Relaxed structures: P21 HfZrO4(001) [ferroelectric hafnia (100)] on Pnma Ca2Sn(001)

3 cells of HfZrO4(001) on 2 of Ca2Sn(001), with [010] along [010]; the film is strained by +4.6% and −0.4% in the plane and −1.4% along its normal. The learned potential PET-MAD placed the film on the substrate, for up to three pairs of terminations. DFT then relaxed up to 6 Å on each side of the interface, with the rest of the substrate held and the rest of the film rigid, and the same atoms of each slab alone.

The interface (40 Ca, 24 Hf, 96 O, 20 Sn and 24 Zr atoms), relaxed in r2SCAN+rVV10:
204
Lattice="5.0405 0 0 0 15.8144 0 0 0 57.6" pbc="T T F"
Ca 3.78 3.78 6.825
Ca 3.78 11.687 6.825
Sn 1.26 2.051 7.39
Sn 1.26 9.958 7.39
Ca 1.252 6.814 7.521
Ca 1.252 14.721 7.521
Ca 3.779 1.148 8.987
Ca 3.779 9.055 8.987
Sn 3.775 5.927 9.29
Sn 3.775 13.834 9.29
Ca 1.26 3.787 10.071
Ca 1.26 11.694 10.071
Ca 1.263 7.76 11.28
Ca 1.263 15.667 11.28
Sn 3.78 1.98 12.024
Sn 3.78 9.887 12.024
Ca 3.78 5.196 12.389
Ca 3.78 13.103 12.389
Ca 1.26 2.712 13.742
Ca 1.26 10.619 13.742
Sn 1.26 5.927 14.107
Sn 1.26 13.834 14.107
Ca 3.78 0.179 14.816
Ca 3.78 8.086 14.816
Ca 3.78 4.132 16.08
Ca 3.78 12.04 16.08
Sn 1.26 1.973 16.79
Sn 1.26 9.881 16.79
Ca 1.26 6.665 17.155
Ca 1.26 14.573 17.155
Ca 3.78 1.242 18.508
Ca 3.78 9.149 18.508
Sn 3.78 5.934 18.873
Sn 3.78 13.841 18.873
Ca 1.26 3.775 19.582
Ca 1.26 11.682 19.582
Ca 1.26 7.728 20.846
Ca 1.26 15.636 20.846
Sn 3.78 1.98 21.555
Sn 3.78 9.887 21.555
Ca 3.78 5.196 21.92
Ca 3.78 13.103 21.92
Ca 1.26 2.712 23.273
Ca 1.26 10.619 23.273
Sn 1.26 5.927 23.638
Sn 1.26 13.834 23.638
Ca 3.767 0.147 24.372
Ca 3.812 8.139 24.377
Ca 3.777 4.041 25.561
Ca 3.78 11.917 25.574
Sn 1.264 1.733 26.302
Sn 1.287 9.933 26.28
Ca 1.339 6.936 26.632
Ca 1.228 14.408 26.721
Sn 3.888 6.016 28.189
Sn 3.784 13.488 28.44
Ca 3.667 0.834 28.454
Ca 1.159 3.909 28.466
Ca 3.819 9.299 28.525
Ca 1.349 11.696 28.901
O 0.082 10.1 30.203
O 1.836 4.61 30.416
O 2.641 10.501 30.381
O 2.657 0.25 30.514
O 4.857 2.415 30.531
Hf 3.13 5.978 30.92
O 0.793 12.791 30.878
Hf 4.072 11.796 31.077
O 2.431 7.732 31.436
Hf 1.367 9.457 31.549
Hf 1.665 14.448 31.525
Hf 3.778 1.223 31.791
Hf 0.815 3.649 31.789
O 4.385 5.011 32.248
O 3.274 13.376 32.163
O 2.392 2.557 32.506
O 0.223 15.791 32.46
O 5.039 10.779 32.77
O 1.939 5.109 33.041
O 2.484 10.364 33.032
O 2.708 15.742 33.12
O 0.325 8.132 33.169
O 4.939 2.55 33.341
O 0.779 13.498 33.432
Zr 4.005 14.341 33.945
Zr 3.467 4.015 33.994
Zr 3.885 9.325 34.031
Zr 1.317 1.14 34.242
Zr 1.196 6.602 34.232
Zr 1.296 11.715 34.239
O 2.986 7.533 34.69
O 3.138 12.67 34.765
O 2.871 2.312 34.954
O 4.923 5.123 35.154
O 5.03 15.629 35.267
O 0.036 10.308 35.352
O 2.438 5.148 35.573
O 2.541 10.331 35.584
O 2.493 15.634 35.603
O 0.491 2.266 36.024
O 0.491 7.537 36.024
O 0.491 12.809 36.024
Hf 3.746 1.218 36.557
Hf 3.746 6.49 36.557
Hf 3.746 11.761 36.557
Hf 1.221 4.019 36.867
Hf 1.221 9.291 36.867
Hf 1.221 14.562 36.867
O 3.005 2.958 37.397
O 3.005 8.229 37.397
O 3.005 13.501 37.397
O 5.007 0.157 37.901
O 5.007 5.429 37.901
O 5.007 10.7 37.901
O 2.487 0.143 38.088
O 2.487 5.414 38.088
O 2.487 10.686 38.088
O 0.496 2.978 38.598
O 0.496 8.249 38.598
O 0.496 13.521 38.598
Zr 3.735 4.004 39.149
Zr 3.735 9.275 39.149
Zr 3.735 14.547 39.149
Zr 1.216 1.221 39.447
Zr 1.216 6.492 39.447
Zr 1.216 11.764 39.447
O 3.037 2.227 39.987
O 3.037 7.499 39.987
O 3.037 12.77 39.987
O 5.022 5.073 40.507
O 5.022 10.344 40.507
O 5.022 15.616 40.507
O 2.5 5.062 40.696
O 2.5 10.334 40.696
O 2.5 15.606 40.696
O 0.491 2.267 41.196
O 0.491 7.539 41.196
O 0.491 12.81 41.196
Hf 3.746 1.219 41.73
Hf 3.746 6.491 41.73
Hf 3.746 11.762 41.73
Hf 1.221 4.02 42.039
Hf 1.221 9.292 42.039
Hf 1.221 14.563 42.039
O 3.005 2.959 42.57
O 3.005 8.23 42.57
O 3.005 13.502 42.57
O 5.007 0.158 43.074
O 5.007 5.43 43.074
O 5.007 10.701 43.074
O 2.487 0.144 43.261
O 2.487 5.415 43.261
O 2.487 10.687 43.261
O 0.496 2.979 43.771
O 0.496 8.251 43.771
O 0.496 13.522 43.771
Zr 3.735 4.005 44.321
Zr 3.735 9.276 44.321
Zr 3.735 14.548 44.321
Zr 1.216 1.222 44.619
Zr 1.216 6.493 44.619
Zr 1.216 11.765 44.619
O 3.037 2.228 45.16
O 3.037 7.5 45.16
O 3.037 12.771 45.16
O 5.036 5.08 45.613
O 5.036 10.351 45.613
O 5.036 15.623 45.613
O 2.509 5.074 45.968
O 2.509 10.346 45.968
O 2.509 15.617 45.968
O 0.438 2.307 46.345
O 0.438 7.578 46.345
O 0.438 12.85 46.345
Hf 3.777 1.232 46.93
Hf 3.777 6.503 46.93
Hf 3.777 11.775 46.93
Hf 1.23 3.984 47.218
Hf 1.23 9.256 47.218
Hf 1.23 14.527 47.218
O 2.868 2.822 47.823
O 2.868 8.094 47.823
O 2.868 13.365 47.823
O 0.005 0.109 48.122
O 0.005 5.38 48.122
O 0.005 10.652 48.122
O 2.503 0.042 48.694
O 2.503 5.313 48.694
O 2.503 10.585 48.694
O 0.307 2.857 48.939
O 0.307 8.129 48.939
O 0.307 13.4 48.939
Zr 3.799 3.952 49.64
Zr 3.799 9.224 49.64
Zr 3.799 14.495 49.64
Zr 1.221 1.253 49.742
Zr 1.221 6.524 49.742
Zr 1.221 11.796 49.742
O 2.643 2.57 50.524
O 2.643 7.842 50.524
O 2.643 13.113 50.524
O 5.022 0.016 50.693
O 5.022 5.287 50.693
O 5.022 10.559 50.693

The strained slab of P21 HfZrO4(001) [ferroelectric hafnia (100)] alone (24 Hf, 96 O and 24 Zr atoms), relaxed in r2SCAN+rVV10:
144
Lattice="5.0405 0 0 0 15.8144 0 0 0 33.6" pbc="T T F"
O 2.496 5.176 6.707
O 2.496 10.447 6.707
O 2.496 15.718 6.707
O 0.123 2.491 6.916
O 0.123 7.763 6.916
O 0.123 13.034 6.916
Hf 3.736 1.155 7.623
Hf 3.736 6.426 7.623
Hf 3.736 11.698 7.623
Hf 1.299 3.864 7.772
Hf 1.299 9.135 7.772
Hf 1.299 14.407 7.772
O 2.825 2.725 8.458
O 2.825 7.996 8.458
O 2.825 13.268 8.457
O 0.004 0 8.657
O 0.004 5.272 8.657
O 0.004 10.543 8.657
O 2.552 0.015 9.25
O 2.552 10.557 9.25
O 2.552 5.286 9.25
O 0.439 2.849 9.589
O 0.439 8.121 9.589
O 0.439 13.392 9.589
Zr 3.801 3.94 10.19
Zr 3.801 9.211 10.19
Zr 3.801 14.483 10.19
Zr 1.32 1.208 10.438
Zr 1.32 6.479 10.438
Zr 1.32 11.751 10.438
O 3.055 2.214 11.046
O 3.055 7.485 11.046
O 3.055 12.757 11.046
O 0.051 5.062 11.44
O 0.051 10.333 11.44
O 0.051 15.605 11.44
O 2.582 5.024 11.784
O 2.582 10.296 11.784
O 2.582 15.567 11.784
O 0.564 2.225 12.23
O 0.564 7.496 12.23
O 0.564 12.768 12.23
Hf 3.819 1.177 12.763
Hf 3.819 6.448 12.763
Hf 3.819 11.72 12.763
Hf 1.294 3.978 13.073
Hf 1.294 9.249 13.073
Hf 1.294 14.521 13.073
O 3.077 2.916 13.603
O 3.077 8.188 13.603
O 3.077 13.459 13.603
O 0.039 0.116 14.107
O 0.039 5.387 14.107
O 0.039 10.659 14.107
O 2.559 0.101 14.294
O 2.559 5.373 14.294
O 2.559 10.644 14.294
O 0.568 2.937 14.804
O 0.568 8.208 14.804
O 0.568 13.48 14.804
Zr 3.807 3.962 15.355
Zr 3.807 9.234 15.355
Zr 3.807 14.505 15.355
Zr 1.288 1.179 15.653
Zr 1.288 6.451 15.653
Zr 1.288 11.722 15.653
O 3.109 2.186 16.193
O 3.109 7.457 16.193
O 3.109 12.729 16.193
O 0.053 5.031 16.713
O 0.053 10.303 16.713
O 0.053 15.574 16.713
O 2.572 5.021 16.902
O 2.572 10.293 16.902
O 2.572 15.564 16.902
O 0.564 2.226 17.402
O 0.564 7.497 17.402
O 0.564 12.769 17.402
Hf 3.819 1.178 17.936
Hf 3.819 6.45 17.936
Hf 3.819 11.721 17.936
Hf 1.294 3.979 18.245
Hf 1.294 9.251 18.245
Hf 1.294 14.522 18.245
O 3.077 2.917 18.776
O 3.077 8.189 18.776
O 3.077 13.46 18.776
O 0.039 0.117 19.28
O 0.039 5.389 19.28
O 0.039 10.66 19.28
O 2.559 0.103 19.467
O 2.559 5.374 19.467
O 2.559 10.646 19.467
O 0.568 2.938 19.977
O 0.568 8.209 19.977
O 0.568 13.481 19.977
Zr 3.807 3.964 20.527
Zr 3.807 9.235 20.527
Zr 3.807 14.507 20.527
Zr 1.288 1.18 20.826
Zr 1.288 6.452 20.826
Zr 1.288 11.723 20.826
O 3.109 2.187 21.366
O 3.109 7.459 21.366
O 3.109 12.73 21.366
O 0.068 5.038 21.82
O 0.068 10.31 21.82
O 0.068 15.581 21.82
O 2.581 5.033 22.174
O 2.581 10.304 22.174
O 2.581 15.576 22.174
O 0.511 2.265 22.551
O 0.511 7.537 22.551
O 0.511 12.808 22.551
Hf 3.849 1.19 23.136
Hf 3.849 6.462 23.136
Hf 3.849 11.733 23.136
Hf 1.303 3.943 23.424
Hf 1.303 9.214 23.424
Hf 1.303 14.486 23.424
O 2.941 2.781 24.029
O 2.941 8.053 24.029
O 2.941 13.324 24.029
O 0.077 0.068 24.328
O 0.077 5.339 24.328
O 0.077 10.611 24.328
O 2.575 0.001 24.9
O 2.575 5.272 24.9
O 2.575 10.544 24.9
O 0.379 2.816 25.145
O 0.379 8.087 25.145
O 0.379 13.359 25.145
Zr 3.872 3.911 25.846
Zr 3.872 9.183 25.846
Zr 3.872 14.454 25.846
Zr 1.294 1.211 25.948
Zr 1.294 6.483 25.948
Zr 1.294 11.754 25.948
O 2.715 2.529 26.73
O 2.715 7.8 26.73
O 2.715 13.072 26.73
O 0.054 5.246 26.899
O 0.054 10.517 26.899
O 0.054 15.789 26.899

The interface (40 Ca, 24 Hf, 96 O, 20 Sn and 24 Zr atoms), relaxed in r2SCAN+rVV10:
204
Lattice="5.0405 0 0 0 15.8144 0 0 0 57.6" pbc="T T F"
Ca 3.78 3.78 6.838
Ca 3.78 11.687 6.838
Sn 1.26 2.051 7.403
Sn 1.26 9.958 7.403
Ca 1.252 6.814 7.534
Ca 1.252 14.721 7.534
Ca 3.779 1.148 9
Ca 3.779 9.055 9
Sn 3.775 5.927 9.303
Sn 3.775 13.834 9.303
Ca 1.26 3.787 10.084
Ca 1.26 11.694 10.084
Ca 1.263 7.76 11.293
Ca 1.263 15.667 11.293
Sn 3.78 1.98 12.037
Sn 3.78 9.887 12.037
Ca 3.78 5.196 12.402
Ca 3.78 13.103 12.402
Ca 1.26 2.712 13.755
Ca 1.26 10.619 13.755
Sn 1.26 5.927 14.12
Sn 1.26 13.834 14.12
Ca 3.78 0.179 14.829
Ca 3.78 8.086 14.829
Ca 3.78 4.132 16.093
Ca 3.78 12.04 16.093
Sn 1.26 1.973 16.803
Sn 1.26 9.881 16.803
Ca 1.26 6.665 17.168
Ca 1.26 14.573 17.168
Ca 3.78 1.242 18.521
Ca 3.78 9.149 18.521
Sn 3.78 5.934 18.886
Sn 3.78 13.841 18.886
Ca 1.26 3.775 19.595
Ca 1.26 11.682 19.595
Ca 1.26 7.728 20.859
Ca 1.26 15.636 20.859
Sn 3.78 1.98 21.568
Sn 3.78 9.887 21.568
Ca 3.78 5.196 21.933
Ca 3.78 13.103 21.933
Ca 1.26 2.712 23.286
Ca 1.26 10.619 23.286
Sn 1.26 5.927 23.651
Sn 1.26 13.834 23.651
Ca 3.82 0.235 24.388
Ca 3.768 8.064 24.377
Ca 3.787 4.043 25.587
Ca 3.784 11.978 25.56
Sn 1.296 2.061 26.303
Sn 1.263 9.671 26.316
Ca 1.355 14.871 26.63
Ca 1.233 6.543 26.736
Sn 3.903 13.954 28.176
Ca 3.688 8.817 28.435
Ca 3.84 1.414 28.542
Sn 3.794 5.644 28.495
Ca 1.169 11.851 28.492
Ca 1.349 3.82 28.919
O 0.109 2.19 30.242
O 2.677 2.615 30.322
O 1.896 12.589 30.414
O 2.686 8.236 30.5
O 4.936 10.383 30.514
O 0.833 4.86 30.909
Zr 3.215 13.949 30.955
Zr 4.071 3.885 31.156
Zr 1.688 6.563 31.501
O 2.561 15.717 31.506
Zr 1.43 1.598 31.571
Zr 3.838 9.175 31.778
Zr 0.902 11.609 31.802
O 3.329 5.551 32.18
O 4.476 12.961 32.294
O 0.258 7.914 32.492
O 2.5 10.55 32.537
O 0.113 2.893 32.828
O 2.629 2.602 32.99
O 2.743 7.898 33.137
O 2.048 13.103 33.052
O 0.382 0.252 33.213
O 0.805 5.605 33.444
O 5.033 10.503 33.38
Hf 4.067 6.508 33.924
Hf 3.966 1.49 34.035
Hf 3.554 11.978 34
Hf 1.385 3.868 34.262
Hf 1.391 9.102 34.262
Hf 1.29 14.563 34.251
O 3.038 15.548 34.694
O 3.193 4.865 34.786
O 2.924 10.308 34.976
O 5.002 13.079 35.133
O 0.059 7.762 35.251
O 0.119 2.44 35.356
O 2.628 2.483 35.559
O 2.559 7.803 35.612
O 2.521 13.121 35.568
O 0.593 4.922 36.024
O 0.593 10.193 36.024
O 0.593 15.465 36.024
Zr 3.832 3.896 36.575
Zr 3.832 9.168 36.575
Zr 3.832 14.439 36.575
Zr 1.313 1.408 36.873
Zr 1.313 6.679 36.873
Zr 1.313 11.951 36.873
O 3.134 0.401 37.413
O 3.134 5.673 37.413
O 3.134 10.944 37.413
O 0.078 2.827 37.934
O 0.078 8.099 37.934
O 0.078 13.37 37.934
O 2.597 2.837 38.123
O 2.597 8.109 38.123
O 2.597 13.38 38.123
O 0.589 0.361 38.623
O 0.589 5.633 38.623
O 0.589 10.904 38.623
Hf 3.844 1.409 39.156
Hf 3.844 6.68 39.156
Hf 3.844 11.952 39.156
Hf 1.319 3.879 39.465
Hf 1.319 9.151 39.465
Hf 1.319 14.422 39.465
O 3.102 4.941 39.996
O 3.102 10.213 39.996
O 3.102 15.484 39.996
O 0.064 2.47 40.5
O 0.064 7.742 40.5
O 0.064 13.013 40.5
O 2.584 2.485 40.687
O 2.584 7.756 40.687
O 2.584 13.027 40.687
O 0.593 4.921 41.197
O 0.593 10.192 41.197
O 0.593 15.464 41.197
Zr 3.832 3.895 41.748
Zr 3.832 9.166 41.748
Zr 3.832 14.438 41.748
Zr 1.313 1.407 42.046
Zr 1.313 6.678 42.046
Zr 1.313 11.95 42.046
O 3.134 0.4 42.586
O 3.134 5.672 42.586
O 3.134 10.943 42.586
O 0.078 2.826 43.106
O 0.078 8.097 43.106
O 0.078 13.369 43.106
O 2.597 2.836 43.295
O 2.597 8.108 43.295
O 2.597 13.379 43.295
O 0.589 0.36 43.795
O 0.589 5.632 43.795
O 0.589 10.903 43.795
Hf 3.844 1.408 44.329
Hf 3.844 6.679 44.329
Hf 3.844 11.951 44.329
Hf 1.319 3.878 44.638
Hf 1.319 9.15 44.638
Hf 1.319 14.421 44.638
O 3.102 4.94 45.168
O 3.102 10.211 45.168
O 3.102 15.483 45.168
O 0.087 2.463 45.614
O 0.087 7.734 45.614
O 0.087 13.006 45.614
O 2.597 2.5 45.964
O 2.597 7.772 45.964
O 2.597 13.043 45.964
O 0.547 4.933 46.352
O 0.547 10.205 46.352
O 0.547 15.476 46.352
Zr 3.862 3.924 46.964
Zr 3.862 9.195 46.964
Zr 3.862 14.467 46.964
Zr 1.301 1.385 47.208
Zr 1.301 6.656 47.208
Zr 1.301 11.928 47.208
O 2.959 0.27 47.827
O 2.959 5.542 47.827
O 2.959 10.813 47.827
O 0.043 2.715 48.148
O 0.043 7.986 48.148
O 0.043 13.258 48.148
O 2.545 2.708 48.75
O 2.545 7.979 48.75
O 2.545 13.251 48.75
O 0.319 0.157 48.947
O 0.319 5.428 48.947
O 0.319 10.7 48.947
Hf 3.845 1.31 49.633
Hf 3.845 6.582 49.633
Hf 3.845 11.853 49.633
Hf 1.252 3.879 49.788
Hf 1.252 9.15 49.788
Hf 1.252 14.421 49.788
O 2.659 5.212 50.51
O 2.659 10.484 50.51
O 2.659 15.755 50.51
O 5.04 2.622 50.699
O 5.04 7.894 50.699
O 5.04 13.165 50.699

The strained slab of P21 HfZrO4(001) [ferroelectric hafnia (100)] alone (24 Hf, 96 O and 24 Zr atoms), relaxed in r2SCAN+rVV10:
144
Lattice="5.0405 0 0 0 15.8144 0 0 0 33.6" pbc="T T F"
O 2.666 2.72 6.706
O 2.667 7.991 6.706
O 2.667 13.263 6.706
O 0.298 -0.002 6.887
O 0.298 5.27 6.887
O 0.298 10.542 6.887
Zr 3.905 3.952 7.65
Zr 3.905 9.224 7.651
Zr 3.905 14.495 7.65
Zr 1.451 1.385 7.757
Zr 1.451 6.657 7.757
Zr 1.451 11.928 7.757
O 2.997 0.286 8.459
O 2.996 5.557 8.459
O 2.997 10.829 8.459
O 0.147 2.747 8.698
O 0.147 8.019 8.698
O 0.147 13.29 8.698
O 2.687 2.8 9.272
O 2.687 8.071 9.272
O 2.687 13.343 9.272
O 0.526 0.265 9.579
O 0.526 5.537 9.579
O 0.526 10.808 9.579
Hf 3.915 1.405 10.177
Hf 3.915 6.677 10.177
Hf 3.915 11.948 10.177
Hf 1.42 3.929 10.461
Hf 1.42 9.2 10.461
Hf 1.42 14.472 10.461
O 3.127 4.993 11.047
O 3.127 10.264 11.047
O 3.127 15.535 11.047
O 0.148 2.508 11.427
O 0.148 7.78 11.427
O 0.147 13.051 11.427
O 2.677 2.502 11.778
O 2.677 7.774 11.778
O 2.677 13.045 11.778
O 0.672 4.931 12.223
O 0.672 10.203 12.223
O 0.672 15.474 12.223
Zr 3.911 3.906 12.774
Zr 3.911 9.177 12.774
Zr 3.911 14.449 12.774
Zr 1.393 1.417 13.072
Zr 1.393 6.689 13.072
Zr 1.393 11.96 13.072
O 3.213 0.411 13.612
O 3.213 5.682 13.612
O 3.213 10.954 13.612
O 0.158 2.837 14.133
O 0.158 8.108 14.133
O 0.158 13.38 14.133
O 2.677 2.847 14.322
O 2.677 8.118 14.322
O 2.677 13.39 14.322
O 0.668 0.371 14.822
O 0.668 5.642 14.822
O 0.668 10.914 14.822
Hf 3.923 1.419 15.355
Hf 3.923 6.69 15.355
Hf 3.923 11.962 15.355
Hf 1.398 3.889 15.664
Hf 1.398 9.16 15.664
Hf 1.398 14.432 15.664
O 3.181 4.951 16.195
O 3.181 10.222 16.195
O 3.181 15.494 16.195
O 0.143 2.48 16.699
O 0.143 7.751 16.699
O 0.143 13.023 16.699
O 2.663 2.494 16.886
O 2.663 7.766 16.886
O 2.663 13.037 16.886
O 0.672 4.93 17.396
O 0.672 10.202 17.396
O 0.672 15.473 17.396
Zr 3.911 3.905 17.947
Zr 3.911 9.176 17.947
Zr 3.911 14.447 17.947
Zr 1.393 1.416 18.245
Zr 1.393 6.688 18.245
Zr 1.393 11.959 18.245
O 3.213 0.41 18.785
O 3.213 5.681 18.785
O 3.213 10.953 18.785
O 0.158 2.836 19.305
O 0.158 8.107 19.305
O 0.158 13.379 19.305
O 2.677 2.846 19.494
O 2.677 8.117 19.494
O 2.677 13.389 19.494
O 0.668 0.37 19.994
O 0.668 5.641 19.994
O 0.668 10.913 19.994
Hf 3.923 1.417 20.528
Hf 3.923 6.689 20.528
Hf 3.923 11.96 20.528
Hf 1.398 3.888 20.837
Hf 1.398 9.159 20.837
Hf 1.398 14.431 20.837
O 3.181 4.949 21.367
O 3.181 10.221 21.367
O 3.181 15.492 21.367
O 0.167 2.472 21.813
O 0.167 7.744 21.813
O 0.167 13.015 21.813
O 2.676 2.51 22.163
O 2.676 7.781 22.163
O 2.676 13.053 22.163
O 0.626 4.943 22.551
O 0.626 10.214 22.551
O 0.626 15.486 22.551
Zr 3.941 3.933 23.163
Zr 3.941 9.205 23.163
Zr 3.941 14.476 23.163
Zr 1.38 1.394 23.407
Zr 1.38 6.666 23.407
Zr 1.38 11.937 23.407
O 3.038 0.28 24.026
O 3.038 5.551 24.026
O 3.038 10.823 24.026
O 0.122 2.724 24.347
O 0.122 7.996 24.347
O 0.122 13.267 24.347
O 2.624 2.717 24.949
O 2.624 7.989 24.949
O 2.624 13.26 24.949
O 0.398 0.166 25.146
O 0.398 5.438 25.146
O 0.398 10.709 25.146
Hf 3.925 1.32 25.832
Hf 3.925 6.592 25.832
Hf 3.925 11.863 25.832
Hf 1.331 3.888 25.987
Hf 1.331 9.16 25.987
Hf 1.331 14.431 25.987
O 2.739 5.222 26.709
O 2.739 10.493 26.709
O 2.739 15.765 26.709
O 0.078 2.632 26.898
O 0.078 7.903 26.898
O 0.078 13.175 26.898
